Relaxed surfaces of IrSb2RuTe2 (P21/c)

Miller indices refer to the conventional cell with roughly a = 12.4 Å, b = 6.5 Å, c = 6.5 Å, beta = 95.2°. A slab's termination, or an adsorbate's site, needn't be the most stable one. Unless it was free, the lattice is the bulk crystal's, which may come from another functional.

A (100) slab (4 Ir, 4 Ru, 8 Sb and 8 Te atoms), relaxed in RPBE:
24
Lattice="6.6079 0 0 0 6.6685 0 0 0 25.3247" pbc="T T F"
Te 2.376 0.58 7.25
Te 0.928 3.914 7.25
Ru 0.054 1.594 8.131
Ru 3.25 4.929 8.131
Te 4.164 2.426 8.694
Te 5.748 5.761 8.694
Sb 0.872 2.433 10.434
Sb 2.432 5.767 10.434
Ir 3.288 1.579 11.242
Ir 0.016 4.913 11.242
Sb 5.691 0.659 11.792
Sb 4.221 3.993 11.792
Sb 2.387 0.637 13.533
Sb 0.917 3.972 13.533
Ir 3.32 3.051 14.083
Ir 6.592 6.386 14.083
Sb 5.736 2.198 14.891
Sb 4.176 5.532 14.891
Te 2.444 2.204 16.631
Te 0.86 5.538 16.631
Ru 6.554 3.036 17.193
Ru 3.358 6.37 17.193
Te 5.68 0.717 18.074
Te 4.232 4.051 18.074

A (100) slab with OH added as an adsorbate (1 H, 4 Ir, 1 O, 4 Ru, 8 Sb and 8 Te atoms, net moment 1 μB), relaxed in RPBE with the first 12 atoms held:
26
Lattice="6.6079 0 0 0 6.6685 0 0 0 25.3247" pbc="T T F"
Te 2.376 0.58 6
Te 0.928 3.914 6
Ru 0.054 1.594 6.881
Ru 3.25 4.929 6.881
Te 4.164 2.426 7.444
Te 5.748 5.761 7.444
Sb 0.872 2.433 9.184
Sb 2.432 5.767 9.184
Ir 3.288 1.579 9.992
Ir 0.016 4.913 9.992
Sb 5.691 0.659 10.542
Sb 4.221 3.993 10.542
Sb 2.397 0.615 12.277
Sb 0.916 3.959 12.27
Ir 3.318 3.041 12.823
Ir 6.591 6.37 12.825
Sb 5.733 2.184 13.62
Sb 4.169 5.528 13.668
Te 2.439 2.247 15.329
Te 0.8 5.544 15.363
Ru 6.548 3.023 15.922
Ru 3.297 6.371 16.105
Te 5.711 0.709 16.863
Te 4.237 3.975 16.86
O 2.486 0.071 17.917
H 3.151 0.102 18.626

A (100) slab with OH added as an adsorbate (1 H, 4 Ir, 1 O, 4 Ru, 8 Sb and 8 Te atoms), relaxed in RPBE with the first 12 atoms held:
26
Lattice="6.6079 0 0 0 6.6685 0 0 0 25.3247" pbc="T T F"
Te 2.376 0.58 6
Te 0.928 3.914 6
Ru 0.054 1.594 6.881
Ru 3.25 4.929 6.881
Te 4.164 2.426 7.444
Te 5.748 5.761 7.444
Sb 0.872 2.433 9.184
Sb 2.432 5.767 9.184
Ir 3.288 1.579 9.992
Ir 0.016 4.913 9.992
Sb 5.691 0.659 10.542
Sb 4.221 3.993 10.542
Sb 0.937 4.309 12.331
Sb 2.363 0.955 12.357
Ir 6.579 0.056 13.044
Ir 3.318 3.376 12.982
Sb 5.756 2.567 13.696
Sb 4.147 5.858 13.731
Te 2.447 2.494 15.5
Te 0.882 5.784 15.477
Ru 6.56 3.324 16.103
Ru 3.339 6.636 16.114
Te 5.623 1.025 16.717
Te 4.223 4.322 17.001
O 5.904 0.858 18.728
H 5.294 0.17 19.057

A (100) slab with O2H added as an adsorbate (1 H, 4 Ir, 2 O, 4 Ru, 8 Sb and 8 Te atoms, net moment 1 μB), relaxed in RPBE with the first 12 atoms held:
27
Lattice="6.6079 0 0 0 6.6685 0 0 0 25.3247" pbc="T T F"
Te 2.376 0.58 6
Te 0.928 3.914 6
Ru 0.054 1.594 6.881
Ru 3.25 4.929 6.881
Te 4.164 2.426 7.444
Te 5.748 5.761 7.444
Sb 0.872 2.433 9.184
Sb 2.432 5.767 9.184
Ir 3.288 1.579 9.992
Ir 0.016 4.913 9.992
Sb 5.691 0.659 10.542
Sb 4.221 3.993 10.542
Sb 2.398 0.618 12.278
Sb 0.917 3.959 12.27
Ir 3.319 3.043 12.825
Ir 6.592 6.372 12.822
Sb 5.734 2.186 13.623
Sb 4.166 5.532 13.668
Te 2.442 2.243 15.34
Te 0.801 5.54 15.356
Ru 6.546 3.024 15.926
Ru 3.311 6.364 16.125
Te 5.723 0.709 16.857
Te 4.23 3.974 16.88
O 2.444 0.064 17.869
O 3.264 0.001 19.098
H 2.557 0.135 19.76
